Relaxed structures: amorphous In52Ga39Al9 oxide

A learned potential made each cell by melting and quenching, and DFT then relaxed it at 0 K.

A cell of the glass, with its volume free (Al3Ga16In21O60), relaxed in r2SCAN+rVV10:
100
Lattice="10.7589 0 0 0 10.7589 0 0 0 10.7589" pbc="T T T"
O 9.854 4.884 0.021
O 8.064 0.327 0.112
O 1.993 3.47 0.136
O 9.154 8.033 0.259
O 5.463 10.226 0.511
In 6.282 1.5 0.553
O 4.314 2.323 0.584
Ga 3.892 4.144 0.616
O 5.652 4.85 0.633
O 10.7 10.181 0.75
O 2.493 8.497 1.045
Ga 8.865 9.747 1.147
Ga 3.692 9.925 1.105
O 7.787 3.043 1.26
O 1.083 5.954 1.341
In 9.755 6.395 1.517
Ga 6.492 7.374 1.515
Ga 2.903 6.762 1.629
O 2.501 0.587 1.718
In 1.207 3.86 2.051
O 7.481 8.825 2.069
O 3.263 4.884 2.233
O 4.76 7.396 2.163
Ga 0.839 10.758 2.216
O 7.725 6.154 2.391
In 6.594 4.318 2.46
O 8.711 0.104 2.835
O 5.921 1.488 2.754
O 0.204 1.686 2.753
In 8.934 2.219 2.772
In 3.815 1.419 3.093
O 10.147 4.092 3.133
O 4.26 9.983 3.081
In 6.473 10.198 3.21
O 2.399 2.931 3.626
O 10.318 6.907 3.558
O 2.646 7.201 3.593
O 0.59 9.57 3.59
Ga 4.219 8.24 3.918
O 5.672 5.216 4.079
In 3.504 4.863 4.241
O 7.684 2.969 4.303
Ga 1.034 7.86 4.26
O 6.02 8.448 4.4
In 7.247 6.756 4.466
Ga 10.303 5.301 4.554
In 9.494 9.925 4.589
In 0.723 2.235 4.754
O 4.499 1.899 5.039
Ga 6.34 1.853 5.034
O 1.3 5.185 5.09
O 7.117 0.163 5.158
O 8.463 8.39 5.361
O 8.696 5.493 5.513
O 10.443 0.611 5.739
O 3.908 7.996 5.839
O 0.689 8.308 6.012
O 10.296 3.288 6.114
O 3.774 4.597 6.221
O 2.852 10.757 6.289
In 8.327 3.458 6.447
In 6.793 9.161 6.411
O 1.876 2.651 6.467
Ga 3.485 1.705 6.589
O 6.494 2.638 6.745
O 6.692 6.925 6.695
Ga 1.936 4.646 6.797
Al 8.295 6.261 7.13
In 4.523 6.361 7.076
In 0.924 10.402 7.095
Ga 3.659 9.262 7.188
O 2.215 6.273 7.626
Al 0.948 7.488 7.615
O 5.3 10.038 7.597
Al 0.292 2.636 7.733
O 9.689 7.116 7.694
O 8.059 4.808 8.075
O 2.055 8.917 8.081
O 4.037 2.191 8.278
Ga 5.604 3.186 8.287
O 0.864 4.179 8.317
O 9.351 2.335 8.415
O 7.794 9.321 8.513
O 1.086 1.273 8.557
O 5.166 4.941 8.573
O 4.552 7.678 8.729
O 10.357 9.779 8.749
In 8.828 0.434 8.978
Ga 9.412 8.171 9.186
O 6.794 2.47 9.514
O 0.57 7.38 9.473
In 5.857 9.173 9.488
In 2.703 1.683 9.913
In 8.405 3.782 9.881
Ga 5.069 6.205 9.935
In 1.175 5.403 9.956
In 1.359 9.222 10.147
O 3.068 10.437 10.077
O 6.465 7.329 10.455
O 3.319 5.862 10.605

A cell of the glass, with its volume free (Al4Ga15In21O60), relaxed in r2SCAN+rVV10:
100
Lattice="10.8432 0 0 0 10.8432 0 0 0 10.8432" pbc="T T T"
O 10.365 0.81 0.126
O 3.256 8.136 0.31
O 7.351 1.42 0.403
Ga 2.053 9.524 0.357
O 8.248 3.829 0.547
In 5.411 8.242 0.538
O 2.579 5.119 0.982
O 5.397 10.381 0.959
O 2.726 2.552 1.194
O 5.636 4.059 1.246
In 9.619 9.779 1.313
O 7.427 8.853 1.417
Ga 2.996 6.78 1.536
O 10.625 4.934 1.571
In 3.939 0.865 1.661
Ga 6.85 2.633 1.701
O 0.884 9.667 1.756
O 7.565 5.876 2.046
O 4.777 6.839 2.109
Ga 8.963 4.679 2.303
In 1.494 3.868 2.383
Ga 6.711 10.461 2.383
O 9.797 8.052 2.597
O 5.786 1.402 2.741
O 8.529 0.067 2.782
Ga 5.808 5.466 2.76
O 8.159 3.031 2.989
O 2.01 7.302 2.965
O 0.468 2.113 3.138
In 7.815 7.756 3.226
Ga 0.602 8.52 3.274
O 3.369 10.522 3.279
O 6.106 9.312 3.737
In 9.429 1.577 3.855
O 5.565 4.08 3.98
In 1.835 0.836 4.094
O 1.973 4.867 4.098
O 9.383 4.885 4.146
O 3.116 2.484 4.391
O 6.62 6.393 4.36
Ga 4.436 9.491 4.498
O 0.577 10.029 4.453
Al 2.272 6.607 4.634
In 5.193 2.123 4.696
In 7.462 4.297 4.876
O 0.729 7.414 5.124
O 8.726 7.926 5.231
O 3.209 8.237 5.166
Al 2.751 3.929 5.48
O 7.138 2.343 5.566
In 10.002 6.192 5.564
O 4.73 0.228 5.67
O 10.02 1.576 5.876
O 2.923 5.676 6.086
In 1.453 9.249 6.181
In 6.88 7.071 6.31
O 1.971 0.561 6.417
O 7.727 10.468 6.406
O 4.286 3.252 6.586
O 8.139 5.301 6.59
O 5.391 8.567 6.566
O 1.528 3.236 6.661
Ga 8.912 9.085 6.676
Al 0.638 1.717 6.863
Ga 5.946 10.263 6.886
In 8.267 1.589 7.109
In 3.872 7.159 7.262
O 10.615 5.395 7.409
O 5.533 5.956 7.369
In 3.628 1.439 7.518
O 10.54 9.276 7.535
O 8.196 7.793 7.762
O 2.177 8.128 7.767
Ga 4.86 4.398 7.965
Al 9.031 4.914 8.056
O 5.468 0.668 8.194
In 1.493 4.616 8.332
O 8.66 3.23 8.351
O 0.262 1.237 8.49
O 8.464 0.504 8.926
O 3.396 5.23 8.863
Ga 0.701 8.02 8.883
O 2.932 2.587 9.14
Ga 10.222 10.526 9.246
O 5.717 3.785 9.492
O 6.194 9.007 9.522
O 8.883 5.703 9.665
O 1.035 9.621 9.683
O 0.809 6.451 9.764
In 7.895 7.736 9.774
In 6.493 0.115 9.946
O 0.295 3.649 9.932
In 9.073 2.289 10.186
O 9.465 8.999 10.205
In 1.42 1.71 10.347
O 6.308 6.539 10.419
Ga 10.506 5.296 10.618
In 3.853 3.927 10.681
Ga 6.836 4.836 10.682
O 2.891 0.253 10.816

A cell of the glass, with its volume free (Al4Ga16In20O60), relaxed in r2SCAN+rVV10:
100
Lattice="10.8424 0 0 0 10.8424 0 0 0 10.8424" pbc="T T T"
O 8.192 0.151 0.102
O 3.195 10.702 0.14
O 0.555 6.361 0.152
O 1.297 9.163 0.152
Ga 1.194 0.314 0.277
O 1.762 2.111 0.312
O 7.3 8.02 0.589
In 8.599 2.114 0.675
In 7.574 5.962 0.822
O 5.32 5.873 0.863
O 2.453 4.702 1.003
Ga 5.493 8.264 1.077
In 9.004 9.319 1.134
O 5.548 10.149 1.196
O 9.417 5.458 1.62
O 10.838 0.033 1.679
O 4.048 1.846 1.722
O 6.786 1.979 1.687
In 5.431 3.571 1.666
Al 4.026 0.065 1.781
Ga 0.211 6.387 2.047
In 2.229 3.007 2.196
In 3.539 6.176 2.164
O 10.229 8.086 2.221
Ga 6.745 0.258 2.304
O 9.581 2.677 2.351
O 7.038 4.709 2.417
In 1.17 9.159 2.43
O 1.825 7.166 2.686
O 4.812 7.762 2.762
O 8.386 10.531 2.812
Al 9.5 4.322 2.938
O 2.946 10.128 2.925
O 3.942 4.292 3.101
O 0.332 4.815 3.366
In 10.055 0.953 3.457
O 5.415 0.011 3.626
O 7.686 7.458 3.676
O 1.161 2.195 3.785
Ga 7.131 5.761 3.94
In 4.2 8.995 4.323
O 0.518 10.339 4.396
O 8.62 4.659 4.459
O 6.303 2.934 4.663
Ga 5.449 1.312 4.909
In 2.068 0.878 5.236
O 8.904 1.704 5.181
O 3.801 2.019 5.162
In 4.483 4.05 5.154
O 5.753 5.739 5.162
In 0.781 3.893 5.265
Ga 7.59 8.305 5.253
Ga 7.933 3.294 5.486
O 8.72 9.736 5.574
Ga 10.517 9.355 5.687
O 3.454 7.449 5.766
O 0.388 7.673 5.848
O 5.846 8.662 5.845
O 3.29 10.149 5.88
O 2.601 4.474 6.07
Ga 8.179 0.492 6.357
O 6.335 0.608 6.379
O 0.768 2.052 6.427
Ga 5.103 6.945 6.407
O 8.264 7.189 6.607
O 10.347 4.755 6.666
Ga 10.053 6.551 6.704
In 2.194 8.569 7.04
O 7.866 3.544 7.277
O 0.295 9.908 7.341
O 4.987 4.015 7.354
In 5.097 10.148 7.482
Ga 3.203 3.929 7.731
O 8.668 0.355 8.127
O 5.518 6.873 8.168
O 2.895 2.241 8.433
In 0.833 2.15 8.46
O 3.427 9.687 8.487
O 9.902 6.622 8.586
In 6.354 3.127 8.678
In 9.213 4.519 8.657
In 7.64 7.498 8.659
O 6.685 9.337 8.67
Al 10.084 10.285 8.702
O 1.822 7.822 8.922
O 5.698 1.083 9.083
O 2.803 5.16 9.058
Ga 7.225 0.07 9.419
O 0.195 3.841 9.453
O 0.145 0.615 9.603
O 7.548 5.642 9.607
O 8.182 3.025 9.808
In 4.595 5.942 9.771
Ga 0.202 7.686 9.778
O 9.611 8.934 9.758
Al 2.852 8.998 10.03
In 3.827 1.8 10.259
O 5.046 3.564 10.342
Ga 1.449 4.894 10.315
O 4.055 7.898 10.751

A cell of the glass, with its volume free (Al3Ga16In21O60), relaxed in r2SCAN+rVV10:
100
Lattice="10.8434 0 0 0 10.8434 0 0 0 10.8434" pbc="T T T"
O 8.274 10.116 0.108
In 0.033 4.518 0.205
O 3.449 5.011 0.255
O 9.144 7.206 0.439
Ga 2.466 6.841 0.518
O 7.432 2.479 0.681
O 6.384 5.381 0.717
O 8.907 4.544 0.804
In 4.608 9.473 0.813
O 1.492 8.529 0.897
Ga 7.428 0.67 0.992
O 4.187 7.343 1.118
Ga 4.646 1.457 1.178
O 1.089 5.877 1.25
Ga 8.5 8.69 1.249
O 3.312 0.167 1.348
In 1.359 1.325 1.462
O 0.008 2.982 1.697
Ga 8.963 2.863 1.884
In 4.687 4.872 1.932
O 8.942 1.012 2.167
O 6.058 0.367 2.27
O 4.737 2.874 2.318
In 8.094 5.835 2.284
O 7.248 7.813 2.37
Al 0.649 8.845 2.423
O 9.702 9.139 2.617
O 0.742 10.587 2.898
O 2.267 1.958 3.207
In 1.109 5.545 3.255
Al 9.669 0.008 3.424
O 9.836 6.182 3.387
O 8.468 3.699 3.522
O 3.277 5.157 3.471
O 1.336 7.671 3.563
O 6.026 5.342 3.671
Ga 6.449 0.715 4.085
In 3.754 2.894 4.25
In 7.137 8.752 4.176
O 8.093 10.616 4.328
Ga 1.456 0.806 4.386
O 5.547 10.005 4.623
O 10.469 1.099 4.693
O 0.822 4.181 4.722
O 5.708 2.223 4.831
Ga 4.549 5.864 4.811
In 9.958 3.112 5.131
In 6.976 3.948 5.062
O 4.098 7.573 5.191
In 9.781 6.812 5.325
O 2.389 10.276 5.333
In 1.979 8.098 5.472
O 7.845 7.566 5.63
O 2.269 2.044 5.845
O 10.712 8.604 5.835
O 3.903 4.374 5.857
O 8.162 2.556 6.102
O 9.12 5.05 6.204
In 4.517 9.498 6.26
O 6.057 5.394 6.423
In 1.868 4.115 6.569
O 1.223 6.253 6.586
Ga 2.443 0.531 6.892
O 0.084 3.262 7.339
O 4.156 0.431 7.416
In 6.986 6.978 7.443
O 2.821 8.544 7.351
In 10.145 9.64 7.475
Ga 8.118 1.773 7.725
Ga 4.876 4.637 7.704
O 5.668 8.646 7.804
Ga 9.558 4.541 7.928
O 1.168 0.054 8.08
O 6.78 0.611 8.094
O 9.449 0.566 8.117
O 3.184 4.122 8.305
Ga 1.157 6.862 8.309
O 8.455 8.406 8.354
O 5.981 3.409 8.613
Ga 3.988 7.941 8.657
O 8.099 5.736 8.823
In 5.073 1.48 8.922
O 5.128 6.327 8.862
In 0.128 1.769 8.965
O 8.899 3.063 8.958
O 0.154 8.329 8.951
O 10.646 5.687 9.091
In 7.009 9.747 9.245
O 2.522 6.918 9.49
Ga 9.341 7.148 9.499
O 3.632 9.372 9.804
O 1.28 3.225 10.036
Al 2.972 3.734 10.009
In 1.588 9.693 9.959
In 7.369 4.055 10.144
O 3.9 2.309 10.431
O 0.543 0.506 10.63
O 5.747 0.373 10.655
Ga 5.5 6.73 10.69
O 6.222 8.403 10.651

A cell of the glass, with its volume free (Al4Ga15In21O60), relaxed in r2SCAN+rVV10:
100
Lattice="10.7507 0 0 0 10.7507 0 0 0 10.7507" pbc="T T T"
Ga 5.216 0.199 0.144
O 4.252 4.029 0.206
O 5.096 6.752 0.157
Ga 10.076 10.07 0.21
O 7.687 3.258 0.26
In 6.207 4.72 0.488
O 10.443 3.585 0.551
O 10.189 8.221 0.603
O 1.459 1.556 0.883
Al 0.71 4.98 0.874
O 7.25 8.394 0.948
Ga 8.68 7.069 1.068
O 2.128 7.534 1.115
O 6.815 0.835 1.446
In 3.13 2.711 1.409
O 4.563 9.857 1.498
Ga 10.557 2.073 1.69
O 9.832 0.302 1.761
O 7.508 5.763 1.823
O 2.041 4.479 1.899
O 10.285 5.829 1.91
In 4.031 7.873 1.895
O 6.041 3.857 2.539
Ga 8.914 4.635 2.496
In 0.491 7.826 2.513
In 7.794 9.774 2.553
Ga 7.028 2.311 2.68
O 8.874 2.803 2.67
O 4.514 6.092 2.926
O 9.022 7.909 2.943
O 4.133 1.941 2.979
Ga 2.871 5.383 3.318
O 0.643 2.172 3.419
In 4.482 10.747 3.426
O 1.125 9.438 3.645
Ga 6.217 5.42 3.658
O 1.617 6.617 3.846
O 3.78 8.675 3.889
In 0.022 0.341 4.113
O 6.274 9.875 4.098
O 8.277 5.22 4.155
O 8.856 10.432 4.277
O 6.422 1.757 4.359
Al 8.45 7.01 4.39
O 6.706 7.16 4.396
O 2.867 4.009 4.534
Ga 1.125 3.418 4.687
O 2.901 0.295 4.903
In 4.638 2.831 4.869
O 10.639 4.747 4.95
Al 2.432 9.293 4.928
O 5.775 4.49 5.249
Ga 0.651 6.419 5.44
In 5.38 8.37 5.381
In 7.469 0.486 5.607
O 9.71 7.351 5.581
In 8.867 4.203 5.993
O 1.46 8.19 6.001
O 8.723 2.193 6.169
O 0.513 0.146 6.262
O 1.06 2.747 6.378
O 3.635 9.059 6.494
O 4.611 6.791 6.619
In 10.382 9.045 6.708
In 2.449 1.179 6.78
O 7.794 5.758 6.834
O 4.366 2.12 6.854
O 1.642 5.851 6.892
O 6.059 9.983 6.945
Ga 2.862 7.285 7.094
In 5.789 5.253 7.171
O 8.82 10.406 7.188
In 10.136 1.517 7.569
Ga 4.44 9.794 7.993
In 1.301 4.152 8.085
O 9.909 4.449 8.157
O 3.373 4.314 8.388
In 8.9 6.498 8.392
O 10.374 7.933 8.445
O 3.041 0.079 8.463
In 7.409 9.838 8.562
O 1.232 2.005 8.71
In 4.718 2.728 8.93
O 2.975 7.576 8.932
O 7.232 7.764 8.913
O 6.126 4.345 8.971
O 9.129 2.079 9.291
O 6.204 1.109 9.463
O 5.326 9.409 9.664
Ga 9.158 3.88 9.902
In 3.443 5.716 9.947
In 1.143 7.888 9.929
Ga 1.996 0.823 9.955
O 0.884 10.053 10
O 1.278 5.575 10.065
O 8.438 10.445 10.239
O 8.777 5.771 10.312
Al 6.208 7.982 10.325
Ga 7.765 1.478 10.446
O 3.816 1.408 10.534

A cell of the glass, with its volume free (Al3Ga16In21O60), relaxed in r2SCAN+rVV10:
100
Lattice="10.7625 0 0 0 10.7625 0 0 0 10.7625" pbc="T T T"
In 0.975 1.853 0.135
O 2.547 6.439 0.077
In 8.381 0.311 0.175
O 8.396 6.233 0.258
Ga 0.464 9.425 0.266
O 0.054 3.746 0.38
Ga 3.51 4.951 0.541
O 2.246 9.346 0.524
O 10.432 0.263 0.701
O 5.191 1.659 0.743
O 8.287 2.349 0.658
Ga 6.504 6.196 0.798
O 10.2 8.051 0.899
O 6.748 4.398 1.34
O 2.414 3.826 1.487
O 2.366 1.082 1.587
O 4.617 5.714 1.813
O 7.048 10.366 1.78
O 4.381 8.419 1.885
Ga 0.766 4.528 2.147
In 9.108 6.963 2.208
Ga 5.875 0.964 2.292
O 6.981 7.27 2.335
In 8.462 3.462 2.407
In 2.962 10.043 2.377
O 9.813 5.053 2.595
Ga 6.082 8.98 2.604
Ga 2.568 2.411 2.812
In 5.525 4.233 3.093
O 1.587 6.032 3.12
In 3.472 6.96 3.139
O 6.713 2.311 3.218
O 0.803 2.896 3.25
O 4.849 10.564 3.306
O 4.162 2.803 3.61
O 2.126 8.721 3.874
O 7.427 4.743 4.006
O 9.307 7.73 4.175
O 9.033 2.412 4.286
Ga 0.063 1.682 4.444
O 4.84 5.865 4.424
O 0.179 10.597 4.392
O 2.552 1.053 4.473
O 6.05 8.538 4.451
O 7.435 10.72 4.643
In 6.866 6.695 4.664
In 0.718 7.087 4.708
Al 7.225 1.671 4.811
In 9.163 9.678 4.995
Ga 2.086 10.163 5.212
Al 3.721 2.175 5.312
Ga 5.542 10.17 5.364
O 2.768 3.874 5.455
O 5.426 1.452 5.58
In 8.656 4.094 5.69
O 10.502 5.382 5.652
Ga 3.794 5.333 5.884
O 3.806 9.55 5.92
O 2.743 6.864 5.99
O 0.331 2.043 6.247
O 7.654 2.306 6.45
O 7.648 5.817 6.399
O 10.712 8.057 6.446
In 0.98 3.97 6.631
O 3.164 1.944 7.02
Al 3.705 8.098 6.95
O 1.571 10.255 7.042
O 9.327 10.416 6.97
O 6.301 10.264 7.138
O 4.927 4.683 7.17
In 9.458 6.554 7.18
O 5.364 7.607 7.334
Ga 6.485 1.269 7.578
Ga 0.002 9.508 7.638
In 9.423 1.691 7.69
O 9.727 3.864 7.702
Ga 1.837 1.093 7.918
In 6.296 5.911 8.231
O 2.028 4.608 8.291
In 3.782 3.411 8.404
O 8.034 7.417 8.419
O 2.883 8.011 8.518
In 6.515 8.941 8.714
O 5.306 1.94 8.823
O 0.297 1.308 8.918
O 7.821 1.257 9.008
In 1.584 6.517 9.017
O 7.391 4.386 9.148
O 10.324 6.231 9.096
O 10.757 8.806 9.302
O 2.738 1.55 9.605
O 4.897 9.853 9.846
In 9.345 4.481 9.855
Ga 9.136 7.735 10.01
Ga 4.368 0.806 10.065
O 4.629 4.231 10.091
O 5.684 7.03 10.111
O 7.986 9.23 10.18
In 6.476 3.021 10.403
In 3.831 8.148 10.482
